Relaxed structures from a DFT study of the bcc W(110) / 45.8 O atoms per nm² / bcc W(110) junction

They can include metastable forms and reference structures, such as a clean host or a free molecule. Learned potentials proposed many of the starting structures, and made any amorphous part.

The stack (O26W84), relaxed in r2SCAN under constraints:
110
Lattice="7.7624 0 0 2.5875 7.3185 0 0 0 42" pbc="T T F"
W 3.881 0 6.5
W 1.294 0.915 6.5
W 6.469 1.83 6.5
W 3.881 2.744 6.5
W 1.294 3.659 6.5
W 6.469 4.574 6.5
W 3.881 5.489 6.5
W 9.056 6.404 6.5
W 0 0 8.741
W 5.175 0.915 8.741
W 2.587 1.83 8.741
W 7.762 2.744 8.741
W 5.175 3.659 8.741
W 2.587 4.574 8.741
W 7.762 5.489 8.741
W 5.175 6.404 8.741
W 1.299 0.909 10.994
W 6.475 1.826 10.978
W 3.885 2.74 10.982
W 1.301 3.657 10.984
W 6.473 4.576 10.984
W 3.882 5.484 10.978
W 9.064 6.399 10.985
W 6.47 7.317 10.974
W 5.18 0.872 13.201
W 2.602 1.817 13.246
W 7.788 2.714 13.235
W 5.202 3.625 13.218
W 2.597 4.549 13.237
W 7.802 5.462 13.24
W 5.188 6.383 13.246
W 2.59 7.289 13.239
W 6.485 1.617 15.364
W 6.588 4.485 15.421
W 3.974 5.451 15.382
W 6.54 7.22 15.424
W 1.344 0.835 15.476
W 3.987 2.704 15.507
W 1.43 3.592 15.508
W 9.111 6.236 15.655
O 4.902 4.192 16.589
O 4.877 6.847 16.636
O 7.325 3.079 16.65
O 7.363 5.943 16.691
O 2.349 2.273 16.754
O 7.391 0.507 16.86
O 5.128 1.695 16.953
O 1.645 4.616 17.297
W 6.655 1.981 18.313
O 8.371 2.152 18.802
W 2.132 3.534 18.825
O 3.699 4.631 18.953
O 6.063 3.502 19.057
O 5.761 0.853 19.426
O 3.222 2.058 19.439
O 6.936 5.958 19.67
W 5.222 5.117 19.886
O 4.776 6.953 20.048
W 3.936 0.464 20.112
O 9.148 4.22 20.166
O 5.065 4.554 21.466
O 4.166 0.671 21.763
O 0.542 0.032 24.353
O 5.723 0.947 24.358
O 3.127 1.862 24.357
O 8.305 2.775 24.354
O 5.72 3.686 24.358
O 3.129 4.604 24.354
O 8.305 5.52 24.352
O 5.716 6.432 24.354
W 2.2 0.431 25.541
W 7.376 1.347 25.543
W 4.786 2.261 25.541
W 2.2 3.177 25.543
W 7.375 4.091 25.541
W 4.787 5.004 25.54
W 2.2 5.92 25.541
W 7.375 6.836 25.538
W 6.036 0.5 27.782
W 3.449 1.415 27.782
W 0.861 2.33 27.783
W 6.036 3.244 27.782
W 3.449 4.16 27.782
W 8.623 5.075 27.782
W 6.036 5.989 27.781
W 3.449 6.904 27.782
W 2.136 0.524 30.038
W 7.311 1.439 30.038
W 4.723 2.354 30.038
W 2.136 3.269 30.038
W 7.311 4.184 30.038
W 4.723 5.098 30.038
W 2.136 6.013 30.038
W 7.311 6.928 30.038
W 6.013 0.531 32.279
W 3.425 1.446 32.279
W 0.838 2.361 32.279
W 6.013 3.276 32.279
W 3.425 4.191 32.279
W 8.6 5.106 32.279
W 6.013 6.02 32.279
W 3.425 6.935 32.279
W 2.132 0.531 34.519
W 7.307 1.446 34.519
W 4.719 2.361 34.519
W 2.132 3.276 34.519
W 7.307 4.191 34.519
W 4.719 5.106 34.519
W 2.132 6.02 34.519
W 7.307 6.935 34.519

The stack (O26W83), relaxed in r2SCAN under constraints:
109
Lattice="7.7624 0 0 2.5875 7.3185 0 0 0 42" pbc="T T F"
W 3.881 0 6.5
W 1.294 0.915 6.5
W 6.469 1.83 6.5
W 3.881 2.744 6.5
W 1.294 3.659 6.5
W 6.469 4.574 6.5
W 3.881 5.489 6.5
W 9.056 6.404 6.5
W 0 0 8.741
W 5.175 0.915 8.741
W 2.587 1.83 8.741
W 7.762 2.744 8.741
W 5.175 3.659 8.741
W 2.587 4.574 8.741
W 7.762 5.489 8.741
W 5.175 6.404 8.741
W 3.884 0.014 10.981
W 1.298 0.915 10.984
W 6.474 1.825 10.999
W 3.876 2.737 10.983
W 9.046 3.646 10.987
W 6.475 4.577 10.979
W 3.879 5.486 10.956
W 9.054 6.401 10.983
W 5.199 0.935 13.239
W 5.162 3.657 13.195
W 2.595 4.562 13.224
W 7.761 5.491 13.201
W 5.201 6.381 13.212
W 2.62 7.289 13.208
W 2.591 1.831 13.265
W 7.724 2.735 13.253
O 5.404 0.98 15.331
O 7.69 2.491 15.374
W 3.982 5.342 15.394
W 9.149 6.604 15.437
W 6.355 7.068 15.438
W 1.171 0.898 15.465
W 1.396 3.879 15.468
W 6.521 4.463 15.459
W 3.899 2.486 15.607
O 4.943 3.948 16.603
O 2.327 5.233 16.598
O 4.721 6.861 16.56
O 2.234 2.555 16.715
O 7.431 0.426 17.008
O 7.654 4.105 17.295
O 4.21 1.415 17.434
O 1.626 0.95 18.709
W 7.716 0.118 18.849
O 5.989 5.834 18.819
W 3.206 1.98 18.859
W 8.099 4.457 19.013
O 8.807 6.119 19.021
O 1.726 3.403 19.347
O 4.31 3.542 19.333
O 6.916 1.323 19.716
O 3.527 6.084 19.865
W 5.037 5.055 20.04
O 3.865 1.019 20.074
O 6.865 4.044 20.24
O 5.313 5.585 21.888
O 5.426 3.102 22.347
O 5.451 0.407 22.422
O 2.87 1.311 22.421
O 8.062 2.246 22.396
O 2.865 4.058 22.357
O 8.076 5.017 22.36
O 2.851 6.827 22.379
W 6.364 4.599 23.463
W 3.8 5.507 23.548
W 3.815 0.04 23.625
W 1.224 0.902 23.572
W 6.392 1.855 23.57
W 3.791 2.773 23.582
W 8.966 3.689 23.577
W 8.981 6.421 23.593
W 5.134 0.853 25.805
W 2.544 1.773 25.822
W 7.719 2.688 25.8
W 5.138 3.605 25.792
W 2.549 4.514 25.808
W 7.718 5.414 25.806
W 5.139 6.335 25.807
W 10.313 7.256 25.816
W 1.273 0.832 28.063
W 6.448 1.749 28.065
W 3.863 2.659 28.059
W 1.276 3.579 28.065
W 6.449 4.49 28.057
W 3.866 5.404 28.058
W 9.037 6.323 28.06
W 6.448 7.23 28.06
W 5.158 0.823 30.302
W 2.57 1.738 30.302
W 7.745 2.653 30.302
W 5.158 3.568 30.302
W 2.57 4.483 30.302
W 7.745 5.397 30.302
W 5.158 6.312 30.302
W 2.57 7.227 30.302
W 1.276 0.823 32.542
W 6.451 1.738 32.542
W 3.864 2.653 32.542
W 1.276 3.568 32.542
W 6.451 4.483 32.542
W 3.864 5.397 32.542
W 9.039 6.312 32.542
W 6.451 7.227 32.542

The stack (O26W85), relaxed in r2SCAN under constraints:
111
Lattice="7.7624 0 0 2.5875 7.3185 0 0 0 42" pbc="T T F"
W 3.881 0 6.5
W 1.294 0.915 6.5
W 6.469 1.83 6.5
W 3.881 2.744 6.5
W 1.294 3.659 6.5
W 6.469 4.574 6.5
W 3.881 5.489 6.5
W 9.056 6.404 6.5
W 0 0 8.741
W 5.175 0.915 8.741
W 2.587 1.83 8.741
W 7.762 2.744 8.741
W 5.175 3.659 8.741
W 2.587 4.574 8.741
W 7.762 5.489 8.741
W 5.175 6.404 8.741
W 3.88 0.001 10.986
W 1.295 0.92 10.981
W 6.466 1.828 10.985
W 3.879 2.746 10.982
W 9.049 3.669 10.979
W 6.459 4.577 10.98
W 3.873 5.497 10.984
W 9.047 6.411 10.977
W 7.741 0.031 13.243
W 2.574 1.854 13.217
W 7.737 2.779 13.216
W 5.16 3.691 13.228
W 2.565 4.609 13.229
W 5.172 6.428 13.234
W 5.148 0.946 13.253
W 7.741 5.525 13.257
W 1.191 1.003 15.381
W 6.385 1.955 15.464
W 3.791 2.84 15.457
W 8.993 3.738 15.464
W 6.385 4.701 15.477
W 3.827 5.581 15.458
W 8.954 6.511 15.502
W 3.787 0.135 15.569
O 8.085 2.301 16.624
O 2.871 4.163 16.628
O 2.883 6.913 16.584
O 8.053 5.057 16.665
O 5.465 5.991 16.707
O 5.401 3.131 16.834
O 5.553 0.541 16.851
O 3.347 1.522 17.084
W 4.773 1.825 18.416
O 2.382 5.452 18.752
O 0.98 0.691 18.872
O 6.538 2.276 19.018
O 3.795 3.093 19.323
O 4.772 0.465 19.655
W 7.975 1.647 20.04
W 2.596 4.422 20.057
O 1.206 3.144 20.357
O 8.979 5.623 21.103
O 6.616 1.123 21.311
O 3.827 5.127 21.267
O 1.269 0.592 21.407
W 7.979 7.038 21.396
O 6.225 6.453 21.549
W 4.516 6.511 22.292
O 8.018 7.237 23.352
O 2.884 6.205 23.621
O 2.78 0.589 23.673
O 2.794 3.362 23.745
O 5.296 5.169 23.711
O 7.985 1.591 23.795
O 7.932 4.284 23.771
W 7.021 0.141 24.915
W 4.466 0.967 24.916
W 1.87 4.701 24.942
W 1.911 1.92 24.966
W 7.055 2.858 25.011
W 4.466 3.611 24.955
W 7.012 5.528 25.016
W 4.438 6.453 25.087
W 3.135 0.169 27.207
W 0.534 1.068 27.202
W 5.709 1.969 27.208
W 3.131 2.894 27.187
W 8.298 3.806 27.185
W 5.697 4.716 27.202
W 3.098 5.638 27.208
W 8.289 6.559 27.195
W 6.982 0.169 29.45
W 1.806 2.001 29.447
W 6.981 2.92 29.447
W 6.984 5.665 29.442
W 4.398 1.092 29.451
W 4.394 3.833 29.455
W 1.807 4.744 29.454
W 4.394 6.575 29.452
W 3.099 0.178 31.692
W 0.511 1.093 31.692
W 5.686 2.008 31.692
W 3.099 2.923 31.692
W 8.274 3.838 31.692
W 5.686 4.753 31.692
W 3.099 5.667 31.692
W 8.274 6.582 31.692
W 6.98 0.178 33.933
W 4.393 1.093 33.933
W 1.805 2.008 33.933
W 6.98 2.923 33.933
W 4.393 3.838 33.933
W 1.805 4.753 33.933
W 6.98 5.667 33.933
W 4.393 6.582 33.933

The stack (O26W86), relaxed in r2SCAN under constraints:
112
Lattice="7.7624 0 0 2.5875 7.3185 0 0 0 42" pbc="T T F"
W 3.881 0 6.5
W 1.294 0.915 6.5
W 6.469 1.83 6.5
W 3.881 2.744 6.5
W 1.294 3.659 6.5
W 6.469 4.574 6.5
W 3.881 5.489 6.5
W 9.056 6.404 6.5
W 0 0 8.741
W 5.175 0.915 8.741
W 2.587 1.83 8.741
W 7.762 2.744 8.741
W 5.175 3.659 8.741
W 2.587 4.574 8.741
W 7.762 5.489 8.741
W 5.175 6.404 8.741
W 3.884 0 10.99
W 1.295 0.917 10.986
W 6.463 1.835 10.985
W 3.878 2.744 10.987
W 9.049 3.667 10.983
W 6.46 4.57 10.982
W 3.88 5.491 10.985
W 9.053 6.408 10.978
W 7.753 0.023 13.227
W 2.571 1.853 13.221
W 7.743 2.738 13.213
W 2.596 4.582 13.216
W 7.748 5.495 13.246
W 5.18 6.434 13.214
W 5.149 0.959 13.255
W 5.176 3.681 13.259
W 1.21 0.938 15.416
W 1.271 3.594 15.405
W 6.483 4.63 15.394
W 9.003 6.379 15.383
W 3.81 0.189 15.452
W 3.916 5.613 15.459
W 6.36 1.836 15.588
W 3.833 2.889 15.578
O 5.495 0.322 16.645
O 8.063 2.224 16.647
O 8.214 4.933 16.683
O 5.708 5.957 16.72
O 5.238 2.814 17.147
O 3.525 6.842 17.193
W 2.435 4.937 17.522
O 3.258 0.92 18.392
W 3.72 2.787 18.386
W 5.033 6.561 18.614
O 1.998 3.279 18.656
O 4.098 4.811 18.671
O 9.209 5.977 18.901
O 6.51 5.8 19.348
O 4.008 7.176 19.989
O 4.442 2.654 20.395
W 8.186 5.971 20.388
O 7.311 2.011 20.529
O 8.186 4.441 21.089
O 4.533 0.104 21.231
W 0.456 0.851 21.341
O 9.625 6.743 21.348
O 2.213 1.688 21.535
W 4.005 1.71 21.844
O 5.441 1.906 23.158
O 8.075 1.075 23.261
O 3.355 2.967 23.489
O 3.333 0.299 23.586
O 8.548 3.834 23.646
O 5.955 4.796 23.583
O 3.364 5.703 23.597
O 8.483 6.555 23.658
W 5.087 3.306 24.726
W 5.05 0.602 24.836
W 7.687 2.412 24.835
W 2.455 4.263 24.792
W 7.599 5.133 24.835
W 5.009 6.089 24.807
W 10.165 7.006 24.803
W 2.507 1.542 24.927
W 3.696 2.492 27.037
W 6.264 4.309 27.045
W 3.69 5.224 27.031
W 1.097 0.652 27.064
W 6.278 1.572 27.053
W 8.855 3.408 27.057
W 8.86 6.141 27.059
W 6.275 7.05 27.065
W 4.966 0.686 29.296
W 2.377 1.595 29.301
W 7.552 2.508 29.302
W 4.97 3.426 29.306
W 2.387 4.335 29.299
W 7.559 5.252 29.304
W 4.973 6.167 29.301
W 10.145 7.081 29.302
W 1.082 0.682 31.544
W 6.257 1.597 31.544
W 3.669 2.512 31.544
W 8.844 3.427 31.544
W 6.257 4.341 31.544
W 3.669 5.256 31.544
W 8.844 6.171 31.544
W 6.257 7.086 31.544
W 4.963 0.682 33.785
W 2.376 1.597 33.785
W 7.551 2.512 33.785
W 4.963 3.427 33.785
W 2.376 4.341 33.785
W 7.551 5.256 33.785
W 4.963 6.171 33.785
W 10.138 7.086 33.785

One of the parted halves (O18W44), relaxed in r2SCAN with the first 16 atoms held:
62
Lattice="7.7624 0 0 2.5875 7.3185 0 0 0 42" pbc="T T F"
W 3.881 0 6.5
W 1.294 0.915 6.5
W 6.469 1.83 6.5
W 3.881 2.744 6.5
W 1.294 3.659 6.5
W 6.469 4.574 6.5
W 3.881 5.489 6.5
W 9.056 6.404 6.5
W 0 0 8.741
W 5.175 0.915 8.741
W 2.587 1.83 8.741
W 7.762 2.744 8.741
W 5.175 3.659 8.741
W 2.587 4.574 8.741
W 7.762 5.489 8.741
W 5.175 6.404 8.741
W 3.886 0.011 10.981
W 1.299 0.918 10.988
W 6.472 1.842 10.985
W 3.881 2.752 10.986
W 9.052 3.665 10.979
W 6.47 4.589 10.976
W 3.889 5.497 10.98
W 9.063 6.411 10.987
W 7.744 0.036 13.243
W 5.159 0.92 13.229
W 2.562 1.836 13.219
W 7.743 2.762 13.221
W 5.161 3.682 13.239
W 2.562 4.596 13.219
W 7.736 5.528 13.238
W 5.147 6.435 13.257
W 3.847 2.846 15.379
W 9.07 3.787 15.358
W 3.812 5.612 15.435
W 3.802 0.159 15.521
W 6.391 1.918 15.482
W 6.468 4.652 15.47
W 9.013 6.545 15.49
W 1.191 1.065 15.566
O 5.443 3.243 16.617
O 2.923 4.077 16.632
O 8.13 5.033 16.625
O 5.465 0.484 16.733
O 5.483 5.921 16.741
O 3.062 6.849 16.873
O 2.637 1.014 17.051
O 7.808 2.13 17.182
W 4.646 6.947 18.374
W 7.736 2.698 18.933
O 6.783 4.102 18.873
O 4.037 5.261 19.022
O 6.239 6.981 19.248
O 1.156 0.81 19.27
O 4.251 2.229 19.392
O 1.583 3.415 19.558
O 8.892 6.39 19.659
W 3.399 3.726 19.811
W 5.26 0.379 20.042
O 6.67 1.732 20.038
O 3.587 3.934 21.474
O 4.922 0.237 21.697

One of the parted halves (O8W40), relaxed in r2SCAN with the first 16 atoms held:
48
Lattice="7.7624 0 0 2.5875 7.3185 0 0 0 42" pbc="T T F"
W 0.636 0.897 31.615
W 5.811 1.812 31.615
W 3.223 2.727 31.615
W 8.398 3.642 31.615
W 5.811 4.557 31.615
W 3.223 5.472 31.615
W 8.398 6.386 31.615
W 5.811 7.301 31.615
W 4.517 0.897 33.856
W 1.93 1.812 33.856
W 7.105 2.727 33.856
W 4.517 3.642 33.856
W 1.93 4.557 33.856
W 7.105 5.472 33.856
W 4.517 6.386 33.856
W 9.692 7.301 33.856
O 2.927 0.396 23.694
O 8.102 1.311 23.694
O 5.514 2.226 23.694
O 2.927 3.141 23.694
O 8.101 4.055 23.695
O 5.513 4.97 23.694
O 2.927 5.885 23.695
O 8.102 6.799 23.695
W 4.584 0.797 24.879
W 1.997 1.712 24.879
W 7.171 2.627 24.879
W 4.584 3.542 24.879
W 1.996 4.456 24.879
W 7.172 5.371 24.879
W 4.584 6.287 24.879
W 9.76 7.201 24.879
W 0.659 0.866 27.12
W 5.833 1.78 27.12
W 3.246 2.695 27.12
W 8.421 3.61 27.12
W 5.834 4.525 27.12
W 3.246 5.439 27.12
W 8.421 6.354 27.12
W 5.834 7.269 27.12
W 4.521 0.89 29.375
W 1.934 1.805 29.375
W 7.109 2.719 29.375
W 4.521 3.635 29.375
W 1.934 4.549 29.375
W 7.109 5.464 29.375
W 4.521 6.379 29.375
W 9.696 7.294 29.375

One of the parted halves (O8W40), relaxed in r2SCAN with the first 16 atoms held:
48
Lattice="7.7624 0 0 2.5875 7.3185 0 0 0 42" pbc="T T F"
W 3.881 0 6.5
W 1.294 0.915 6.5
W 6.469 1.83 6.5
W 3.881 2.744 6.5
W 1.294 3.659 6.5
W 6.469 4.574 6.5
W 3.881 5.489 6.5
W 9.056 6.404 6.5
W 0 0 8.741
W 5.175 0.915 8.741
W 2.587 1.83 8.741
W 7.762 2.744 8.741
W 5.175 3.659 8.741
W 2.587 4.574 8.741
W 7.762 5.489 8.741
W 5.175 6.404 8.741
W 3.877 0.007 10.981
W 1.29 0.921 10.981
W 6.465 1.836 10.981
W 3.877 2.751 10.981
W 9.052 3.666 10.981
W 6.465 4.581 10.981
W 3.877 5.495 10.981
W 9.052 6.41 10.981
W 7.74 0.031 13.237
W 5.152 0.945 13.237
W 2.565 1.86 13.237
W 7.74 2.775 13.237
W 5.152 3.69 13.237
W 2.565 4.604 13.237
W 7.74 5.519 13.237
W 5.152 6.434 13.237
W 3.814 0.098 15.478
W 1.227 1.013 15.478
W 6.401 1.928 15.478
W 3.814 2.843 15.478
W 8.989 3.758 15.478
W 6.401 4.673 15.478
W 3.814 5.587 15.478
W 8.989 6.502 15.478
O 5.471 0.5 16.663
O 2.884 1.415 16.663
O 8.058 2.329 16.663
O 5.471 3.244 16.663
O 2.883 4.159 16.663
O 8.058 5.074 16.663
O 5.471 5.989 16.663
O 2.884 6.904 16.663

One of the parted halves (O18W44), relaxed in r2SCAN with the first 16 atoms held:
62
Lattice="7.7624 0 0 2.5875 7.3185 0 0 0 42" pbc="T T F"
W 0.636 0.897 31.615
W 5.811 1.812 31.615
W 3.223 2.727 31.615
W 8.398 3.642 31.615
W 5.811 4.557 31.615
W 3.223 5.472 31.615
W 8.398 6.386 31.615
W 5.811 7.301 31.615
W 4.517 0.897 33.856
W 1.93 1.812 33.856
W 7.105 2.727 33.856
W 4.517 3.642 33.856
W 1.93 4.557 33.856
W 7.105 5.472 33.856
W 4.517 6.386 33.856
W 9.692 7.301 33.856
O 3.18 0.418 18.047
O 4.217 5.527 18.294
W 5.038 6.712 19.189
O 1.151 0.358 20.151
O 6.403 5.823 20.193
O 7.089 2.747 20.635
O 6.507 0.163 20.925
O 4.033 0.932 21.001
O 4.149 3.748 21.016
W 7.913 1.453 21.33
O 8.672 4.905 21.296
W 7.777 6.337 21.345
O 1.775 2.345 21.638
W 3.609 2.407 21.893
O 7.547 1.305 23.189
O 7.535 6.605 23.171
O 4.989 2.142 23.288
O 2.789 0.533 23.668
O 2.902 3.234 23.707
O 8.075 4.036 23.691
O 5.434 4.981 23.668
O 2.889 5.963 23.722
W 4.582 0.751 24.777
W 7.241 2.623 24.872
W 4.657 3.521 24.877
W 1.946 4.561 24.889
W 7.126 5.352 24.86
W 4.577 6.347 24.884
W 2.038 1.793 25.033
W 9.792 7.3 24.95
W 0.634 0.868 27.138
W 5.819 1.782 27.118
W 3.25 2.7 27.12
W 8.398 3.637 27.134
W 5.816 4.523 27.123
W 3.242 5.442 27.124
W 8.398 6.372 27.111
W 5.835 7.27 27.126
W 4.52 0.9 29.362
W 1.935 1.815 29.38
W 7.109 2.722 29.367
W 4.53 3.644 29.383
W 1.939 4.551 29.365
W 7.114 5.474 29.376
W 4.523 6.385 29.366
W 9.695 7.297 29.374

One of the parted halves (O19W44), relaxed in r2SCAN with the first 16 atoms held:
63
Lattice="7.7624 0 0 2.5875 7.3185 0 0 0 42" pbc="T T F"
W 3.881 0 6.5
W 1.294 0.915 6.5
W 6.469 1.83 6.5
W 3.881 2.744 6.5
W 1.294 3.659 6.5
W 6.469 4.574 6.5
W 3.881 5.489 6.5
W 9.056 6.404 6.5
W 0 0 8.741
W 5.175 0.915 8.741
W 2.587 1.83 8.741
W 7.762 2.744 8.741
W 5.175 3.659 8.741
W 2.587 4.574 8.741
W 7.762 5.489 8.741
W 5.175 6.404 8.741
W 3.876 0.006 10.978
W 1.291 0.918 10.982
W 6.468 1.835 10.982
W 3.879 2.749 10.982
W 9.052 3.661 10.982
W 6.463 4.581 10.984
W 3.878 5.496 10.977
W 9.05 6.407 10.983
W 7.746 0.029 13.234
W 5.156 0.943 13.237
W 2.563 1.853 13.234
W 7.742 2.773 13.229
W 5.155 3.698 13.229
W 2.566 4.602 13.23
W 7.732 5.52 13.231
W 5.153 6.436 13.25
W 6.359 1.933 15.426
W 8.99 3.798 15.424
W 3.792 0.114 15.476
W 1.216 1.029 15.53
W 3.806 2.855 15.451
W 6.401 4.663 15.513
W 3.797 5.61 15.469
W 8.979 6.511 15.461
O 5.495 0.504 16.673
O 2.914 1.447 16.676
O 5.473 3.212 16.673
O 2.868 4.139 16.658
O 8.076 5.065 16.665
O 2.854 6.893 16.675
O 5.449 5.98 16.78
O 8.149 2.243 17.062
O 1.679 0.48 18.751
W 8.25 2.337 18.919
O 4.452 4.592 18.963
O 6.961 6.54 18.979
O 7.314 3.737 19.158
W 5.155 6.348 19.202
O 4.737 1.702 19.615
O 9.584 5.84 19.588
O 2.042 2.878 19.8
O 7.234 1.204 19.891
W 3.862 3.179 19.982
W 8.495 7.12 19.953
O 5.061 6.405 20.89
O 4.144 3.522 21.608
O 8.122 6.916 21.589

One of the parted halves (O7W40), relaxed in r2SCAN with the first 16 atoms held:
47
Lattice="7.7624 0 0 2.5875 7.3185 0 0 0 42" pbc="T T F"
W 0.636 0.897 31.615
W 5.811 1.812 31.615
W 3.223 2.727 31.615
W 8.398 3.642 31.615
W 5.811 4.557 31.615
W 3.223 5.472 31.615
W 8.398 6.386 31.615
W 5.811 7.301 31.615
W 4.517 0.897 33.856
W 1.93 1.812 33.856
W 7.105 2.727 33.856
W 4.517 3.642 33.856
W 1.93 4.557 33.856
W 7.105 5.472 33.856
W 4.517 6.386 33.856
W 9.692 7.301 33.856
O 2.901 0.434 23.689
O 8.057 1.354 23.701
O 5.522 2.251 23.71
O 2.904 3.199 23.701
O 5.544 4.99 23.695
O 2.901 5.888 23.71
O 8.076 6.78 23.696
W 1.95 1.781 24.849
W 4.558 0.801 24.882
W 7.148 2.64 24.926
W 4.594 3.566 24.884
W 1.995 4.484 24.927
W 7.193 5.343 24.872
W 4.59 6.314 24.881
W 9.735 7.201 24.885
W 0.658 0.869 27.12
W 5.831 1.785 27.114
W 3.243 2.697 27.12
W 8.419 3.614 27.145
W 5.833 4.532 27.125
W 3.244 5.444 27.114
W 8.416 6.357 27.125
W 5.83 7.274 27.103
W 4.52 0.891 29.377
W 1.935 1.803 29.374
W 7.108 2.724 29.375
W 4.519 3.636 29.37
W 1.931 4.553 29.375
W 7.106 5.469 29.375
W 4.521 6.381 29.377
W 9.696 7.297 29.37

One of the parted halves (O8W40), relaxed in r2SCAN with the first 16 atoms held:
48
Lattice="7.7624 0 0 2.5875 7.3185 0 0 0 42" pbc="T T F"
W 3.881 0 6.5
W 1.294 0.915 6.5
W 6.469 1.83 6.5
W 3.881 2.744 6.5
W 1.294 3.659 6.5
W 6.469 4.574 6.5
W 3.881 5.489 6.5
W 9.056 6.404 6.5
W 0 0 8.741
W 5.175 0.915 8.741
W 2.587 1.83 8.741
W 7.762 2.744 8.741
W 5.175 3.659 8.741
W 2.587 4.574 8.741
W 7.762 5.489 8.741
W 5.175 6.404 8.741
W 3.877 0.007 10.982
W 1.29 0.922 10.982
W 6.465 1.836 10.981
W 3.878 2.751 10.982
W 9.052 3.666 10.982
W 6.465 4.581 10.982
W 3.877 5.496 10.981
W 9.052 6.411 10.982
W 7.74 0.031 13.237
W 5.153 0.946 13.237
W 2.566 1.861 13.237
W 7.74 2.775 13.237
W 5.153 3.69 13.237
W 2.565 4.605 13.237
W 7.74 5.52 13.237
W 5.153 6.435 13.237
W 3.815 0.099 15.479
W 1.228 1.014 15.478
W 6.402 1.929 15.479
W 3.815 2.844 15.479
W 8.99 3.759 15.479
W 6.402 4.673 15.479
W 3.815 5.588 15.479
W 8.99 6.503 15.479
O 5.472 0.5 16.664
O 2.884 1.416 16.664
O 8.059 2.33 16.663
O 5.472 3.245 16.664
O 2.884 4.16 16.664
O 8.059 5.075 16.663
O 5.472 5.99 16.664
O 2.884 6.905 16.663

One of the parted halves (O18W44), relaxed in r2SCAN with the first 16 atoms held:
62
Lattice="7.7624 0 0 2.5875 7.3185 0 0 0 42" pbc="T T F"
W 0.636 0.897 31.615
W 5.811 1.812 31.615
W 3.223 2.727 31.615
W 8.398 3.642 31.615
W 5.811 4.557 31.615
W 3.223 5.472 31.615
W 8.398 6.386 31.615
W 5.811 7.301 31.615
W 4.517 0.897 33.856
W 1.93 1.812 33.856
W 7.105 2.727 33.856
W 4.517 3.642 33.856
W 1.93 4.557 33.856
W 7.105 5.472 33.856
W 4.517 6.386 33.856
W 9.692 7.301 33.856
O 6.011 5.419 18.538
O 2.255 5.462 18.685
O 8.006 4.207 20.213
W 6.46 5.425 20.16
W 9.459 5.376 20.272
O 7.896 6.599 20.328
O 5.599 3.945 21.023
O 5.17 6.583 20.997
O 4.078 1.68 21.058
O 1.464 1.832 21.061
O 2.934 4.26 21.148
O 2.473 6.909 21.166
W 1.364 0.369 21.885
W 4.252 3.107 21.926
O 2.624 0.332 23.433
O 8.091 1.251 23.5
O 5.353 2.313 23.452
O 2.996 3.148 23.538
O 8.129 4.093 23.645
O 5.46 4.946 23.671
O 2.956 5.918 23.651
O 8.084 6.828 23.691
W 7.252 2.634 24.841
W 4.656 0.815 24.948
W 2.038 1.685 24.876
W 2.038 4.437 24.861
W 7.183 5.384 24.873
W 4.594 6.253 24.934
W 9.769 7.204 24.879
W 4.641 3.532 24.961
W 0.654 0.868 27.114
W 5.834 1.778 27.113
W 3.227 2.701 27.138
W 8.41 3.61 27.095
W 5.836 4.528 27.138
W 3.231 5.442 27.131
W 8.417 6.344 27.129
W 5.834 7.278 27.124
W 4.524 0.898 29.373
W 1.932 1.813 29.37
W 7.113 2.726 29.374
W 4.526 3.639 29.374
W 1.938 4.556 29.381
W 7.116 5.469 29.37
W 4.526 6.388 29.377
W 9.7 7.303 29.37

One of the parted halves (O18W44), relaxed in r2SCAN with the first 16 atoms held:
62
Lattice="7.7624 0 0 2.5875 7.3185 0 0 0 42" pbc="T T F"
W 3.881 0 6.5
W 1.294 0.915 6.5
W 6.469 1.83 6.5
W 3.881 2.744 6.5
W 1.294 3.659 6.5
W 6.469 4.574 6.5
W 3.881 5.489 6.5
W 9.056 6.404 6.5
W 0 0 8.741
W 5.175 0.915 8.741
W 2.587 1.83 8.741
W 7.762 2.744 8.741
W 5.175 3.659 8.741
W 2.587 4.574 8.741
W 7.762 5.489 8.741
W 5.175 6.404 8.741
W 3.881 0.001 10.989
W 1.294 0.922 10.981
W 6.465 1.839 10.981
W 3.88 2.75 10.983
W 9.053 3.668 10.992
W 6.463 4.578 10.978
W 3.881 5.495 10.982
W 9.056 6.408 10.974
W 7.735 0.022 13.206
W 5.158 0.953 13.227
W 7.737 2.767 13.224
W 5.155 3.685 13.243
W 2.587 4.591 13.229
W 5.151 6.436 13.231
W 2.577 1.867 13.252
W 7.742 5.507 13.25
W 3.838 0.142 15.418
W 1.123 0.987 15.395
W 9.015 3.734 15.441
W 6.418 4.692 15.423
W 8.995 6.483 15.397
W 3.882 2.881 15.545
W 3.846 5.57 15.528
W 6.368 1.938 15.555
O 8.074 2.335 16.65
O 8.074 5.051 16.61
O 5.553 0.388 16.714
O 2.78 1.296 16.702
O 2.866 4.171 16.699
O 5.528 5.983 16.758
O 3.342 7.014 16.986
O 5.135 2.652 17.245
W 2.227 0.045 18.34
O 3.951 0.116 18.76
W 5.504 1.537 18.795
O 1.636 1.529 19.136
O 7.026 2.638 19.12
O 6.581 0.041 19.374
O 3.967 6.183 19.428
O 2.524 3.976 19.723
W 8.574 3.143 20
O 4.633 2.158 20.094
O 8.14 4.979 20.14
W 2.13 5.81 20.125
O 8.472 2.601 21.591
O 2.373 6.085 21.766
